Relaxed surfaces of C37W35 (P3m1)

Miller indices refer to the conventional cell with roughly a = 8.7 Å, c = 11.3 Å. A slab's termination, or an adsorbate's site, needn't be the most stable one. Unless it was free, the lattice is the bulk crystal's, which may come from another functional.

A (10-10) slab (74 C and 70 W atoms), relaxed in r2SCAN with the first 48 atoms held:
144
Lattice="8.7172 0 0 0 11.3713 0 0 0 28.3296" pbc="T T F"
W 0 2.839 12.41
W 2.906 2.842 12.425
W 5.811 2.842 12.425
W 0 5.687 12.41
W 2.903 5.7 12.407
W 5.815 5.7 12.407
W 0 8.527 12.41
W 2.911 8.534 12.401
W 5.806 8.534 12.401
W 0 11.369 12.41
W 2.92 11.352 12.418
W 5.797 11.352 12.418
C 1.452 4.25 13.248
C 4.359 4.312 13.236
C 7.265 4.25 13.248
C 1.45 7.1 13.247
C 4.359 7.133 13.244
C 7.267 7.1 13.247
C 4.359 9.898 13.176
C 1.454 9.958 13.249
C 7.263 9.958 13.249
C 1.46 1.406 13.253
C 7.257 1.406 13.253
C 4.359 1.387 13.41
C 4.359 1.04 14.926
W 1.466 2.842 14.919
W 7.251 2.842 14.919
W 4.359 3.05 14.926
W 1.449 5.7 14.925
W 7.269 5.7 14.925
W 4.359 5.773 14.926
W 1.448 8.534 14.935
W 7.269 8.534 14.935
W 4.359 8.635 14.926
W 1.468 11.352 14.935
W 7.25 11.352 14.935
C 0 1.407 15.748
C 3.046 1.387 15.684
C 5.671 1.387 15.684
C 0 4.258 15.761
C 2.895 4.312 15.771
C 5.822 4.312 15.771
C 0 7.107 15.771
C 2.902 7.133 15.767
C 5.815 7.133 15.767
C 2.843 9.898 15.801
C 5.874 9.898 15.801
C 0 9.956 15.757
W 0 2.874 7.436
W 2.903 5.67 7.423
W 5.814 5.67 7.423
W 0 8.519 7.448
W 2.901 8.537 7.433
W 5.816 8.537 7.433
W 2.973 11.33 7.425
W 5.744 11.33 7.425
W 2.907 2.851 7.456
W 5.81 2.851 7.456
W 0 5.721 7.454
C 0 0.828 7.983
C 1.39 1.402 8.203
C 4.359 1.426 8.206
C 7.327 1.402 8.203
C 1.447 4.274 8.207
C 4.359 4.263 8.21
C 7.27 4.274 8.207
C 1.462 7.109 8.202
C 4.359 7.081 8.176
C 7.255 7.109 8.202
C 1.545 9.873 8.202
C 4.359 9.944 8.233
C 7.172 9.873 8.202
W 4.359 2.841 9.905
W 1.457 2.855 9.907
W 7.26 2.855 9.907
W 1.456 5.689 9.896
W 4.359 5.686 9.887
W 7.261 5.689 9.896
W 1.452 8.521 9.884
W 4.359 8.528 9.879
W 7.265 8.521 9.884
W 1.445 11.367 9.861
W 4.359 11.367 9.896
W 7.272 11.367 9.861
C 0 1.417 10.747
C 2.902 1.409 10.748
C 5.815 1.409 10.748
C 0 4.262 10.737
C 2.906 4.264 10.741
C 5.811 4.264 10.741
C 0 7.097 10.732
C 2.907 7.109 10.725
C 5.81 7.109 10.725
C 0 9.966 10.717
C 2.895 9.954 10.724
C 5.822 9.954 10.724
W 0 -0.001 17.437
W 0 2.839 17.435
W 2.919 2.844 17.43
W 5.798 2.844 17.43
W 0 5.686 17.45
W 2.9 11.35 17.426
W 5.818 11.35 17.426
W 2.903 5.699 17.453
W 5.814 5.699 17.453
W 0 8.53 17.458
W 2.895 8.534 17.454
W 5.822 8.534 17.454
C 1.468 1.417 18.247
C 4.359 1.394 18.25
C 7.249 1.417 18.247
C 1.455 4.259 18.268
C 4.359 4.258 18.271
C 7.262 4.259 18.268
C 1.45 7.108 18.28
C 4.359 7.097 18.279
C 7.267 7.108 18.28
C 1.45 9.95 18.279
C 4.359 9.962 18.274
C 7.268 9.95 18.279
W 1.457 0.001 19.972
W 7.26 0.001 19.972
W 1.454 2.842 19.972
W 4.359 2.838 19.981
W 7.264 2.842 19.972
W 1.452 5.684 19.995
W 4.359 5.682 19.988
W 7.265 5.684 19.995
W 1.45 8.532 19.998
W 4.359 8.532 20.013
W 7.268 8.532 19.998
W 4.359 11.37 19.98
C 0 1.421 20.582
C 2.909 1.423 20.583
C 5.808 1.423 20.583
C 0 4.261 20.591
C 2.904 4.26 20.594
C 5.813 4.26 20.594
C 0 7.106 20.612
C 2.907 7.105 20.6
C 5.81 7.105 20.6
C 2.902 9.949 20.602
C 5.815 9.949 20.602
C 0 9.959 20.596

A (01-11) slab (74 C and 70 W atoms), relaxed in r2SCAN with the first 54 atoms held:
144
Lattice="8.7172 0 0 -4.3586 13.6491 0 0 0 26.8794" pbc="T T F"
W 0 5.149 11.131
W 2.906 5.16 11.142
W 5.811 5.16 11.142
W -1.449 8.923 11.644
W 1.449 8.923 11.644
W 4.359 8.985 11.605
C -2.902 10.583 11.553
C 0 10.564 11.57
C 2.902 10.583 11.553
C 0 0.677 12.084
C 2.898 0.679 12.09
C 5.819 0.679 12.09
W -2.896 12.677 12.174
W 0 12.676 12.175
W 2.896 12.677 12.174
C 1.46 4.421 12.626
C 7.257 4.421 12.626
W 0 2.782 12.702
W 2.92 2.773 12.719
W 5.797 2.773 12.719
C 4.359 4.493 12.768
W 4.359 6.716 13.111
C 0 8.184 13.138
C 2.895 8.235 13.117
C 5.822 8.235 13.117
W -1.466 6.539 13.22
W 1.466 6.539 13.22
W -2.904 10.318 13.745
W 0 10.304 13.749
W 2.904 10.318 13.745
C 4.359 11.948 13.669
C -1.448 11.951 13.659
C 1.448 11.951 13.659
C 4.359 1.98 14.155
C 1.454 2.07 14.182
C 7.263 2.07 14.182
C 4.359 5.042 14.222
W 0 0.414 14.274
W 2.911 0.415 14.263
W 5.806 0.415 14.263
C 0 5.803 14.704
C 3.046 5.75 14.662
C 5.671 5.75 14.662
W 1.468 4.164 14.815
W 7.25 4.164 14.815
C -1.456 9.579 15.24
C 1.456 9.579 15.24
C 4.359 9.573 15.243
W 0 7.928 15.327
W 2.918 7.931 15.315
W 5.799 7.931 15.315
C 0 13.363 15.74
C -2.909 13.338 15.761
C 2.909 13.338 15.761
C 0 7.786 7.439
C 2.923 7.784 7.442
C 5.794 7.784 7.442
W -1.45 6.314 7.526
W 1.45 6.314 7.526
W 4.359 6.29 7.516
C 4.359 11.148 7.748
W -2.875 9.92 7.986
W 0 9.937 8.021
W 2.875 9.92 7.986
C -1.421 11.444 7.951
C 1.421 11.444 7.951
C 0 1.585 8.447
C 1.355 1.627 8.423
C 7.362 1.627 8.423
C 4.359 1.496 8.465
W -1.511 13.639 8.555
W 1.511 13.639 8.555
C 0 5.401 8.906
C 2.913 5.373 8.894
C 5.804 5.373 8.894
W 4.359 3.709 9.014
W 1.457 3.778 9.036
W 7.26 3.778 9.036
C -1.441 9.177 9.511
C 1.441 9.177 9.511
C 4.359 9.214 9.483
W 0 7.528 9.575
W 2.903 7.537 9.558
W 5.814 7.537 9.558
W 4.359 11.351 10.005
C -2.834 12.916 10.049
C 0 12.946 9.97
C 2.834 12.916 10.049
W -1.449 11.279 10.081
W 1.449 11.279 10.081
C 0 3.076 10.54
C 2.91 3.064 10.511
C 5.807 3.064 10.511
W 1.45 1.386 10.612
W 4.359 1.37 10.583
W 7.267 1.386 10.612
C 4.359 6.826 11.004
C -1.457 6.785 11.05
C 1.457 6.785 11.05
W -1.451 11.712 15.847
W 1.451 11.712 15.847
W 4.359 11.708 15.853
W 4.359 1.854 16.327
C 0 3.465 16.305
W 1.446 1.798 16.378
W 7.271 1.798 16.378
C 2.849 3.43 16.379
C 5.868 3.43 16.379
C -1.466 7.199 16.81
C 1.466 7.199 16.81
C 4.359 7.192 16.826
W 2.919 5.538 16.883
W 5.798 5.538 16.883
W 0 5.557 16.882
C -2.905 10.968 17.313
C 0 10.97 17.309
C 2.905 10.968 17.313
W -1.456 9.306 17.387
W 1.456 9.306 17.387
W 4.359 9.312 17.387
C 2.914 1.16 17.85
C 5.804 1.16 17.85
C 0 1.148 17.889
W -2.902 13.132 17.979
W 2.902 13.132 17.979
W 0 13.153 17.965
C 4.359 4.858 18.349
W 0 3.225 18.387
W 2.881 3.241 18.391
W 5.836 3.241 18.391
C -1.451 4.864 18.372
C 1.451 4.864 18.372
W -1.465 6.97 18.879
W 1.465 6.97 18.879
W 4.359 6.995 18.903
C 0 8.567 18.901
C 2.909 8.588 18.897
C 5.808 8.588 18.897
C -1.45 12.147 19.256
C 1.45 12.147 19.256
C 4.359 12.135 19.257
W -2.901 10.721 19.38
W 0 10.725 19.369
W 2.901 10.721 19.38

A (0001) slab (37 C and 35 W atoms), relaxed in r2SCAN with the first 27 atoms held:
72
Lattice="8.7172 0 0 -4.3586 7.5493 0 0 0 26.1131" pbc="T T F"
W 0 0 11.737
W 2.91 0.001 11.664
W 5.807 0.001 11.664
W 1.456 2.52 11.664
W 4.359 2.516 11.651
W 7.261 2.52 11.664
W 0 5.033 11.65
W 2.904 5.029 11.664
W 5.813 5.029 11.664
C 0 1.682 13.097
C 2.909 1.679 13.065
C 5.809 1.679 13.065
C -1.448 4.197 13.072
C 1.448 4.197 13.072
C 4.359 4.191 13.065
C -2.902 6.708 13.097
C 0 6.705 13.072
C 2.902 6.708 13.097
W -1.448 2.525 14.498
W 1.448 2.525 14.498
W 4.359 2.516 14.492
W -2.896 5.033 14.498
W 0 5.033 14.497
W 2.896 5.033 14.498
W -1.448 7.541 14.498
W 1.448 7.541 14.498
W 0 0 14.6
C 2.696 1.522 7.635
C -1.204 4.068 7.649
C 4.336 4.236 7.682
W 1.471 2.5 8.82
W 4.359 2.508 8.796
W 7.238 2.492 8.843
W -2.897 5.031 8.79
W 2.915 5.036 8.827
W 0.001 5.05 8.826
W -1.416 7.544 8.836
W 8.689 0.001 8.909
W 1.46 7.537 8.896
C 0.002 1.662 10.245
C 2.897 1.688 10.235
C 4.361 4.197 10.248
C 2.926 6.732 10.25
C 5.792 1.693 10.255
C -1.457 4.185 10.251
C 1.47 4.19 10.258
C -2.923 6.717 10.257
C 0.011 6.732 10.264
C 2.801 6.681 15.836
C 2.903 1.672 15.894
C 5.809 1.669 15.931
C 0.031 1.751 15.855
C -1.401 4.175 15.918
C 1.448 4.254 15.886
C -2.849 6.669 15.858
C -0.02 6.677 15.872
C 4.34 4.186 15.976
W 2.799 0.005 17.324
W 7.361 2.311 17.329
W 4.368 2.473 17.301
W 5.826 4.904 17.341
W 0.029 5.057 17.342
W 2.951 5.229 17.346
W 1.367 7.538 17.321
W 1.542 2.601 17.364
C 7.354 0.183 18.402
C 0.873 1.049 18.365
C 5.868 3.193 18.412
C 4.846 6.217 18.376
C 1.675 4.251 18.478
C -0.146 6.744 18.463
C 4.373 7.519 18.594
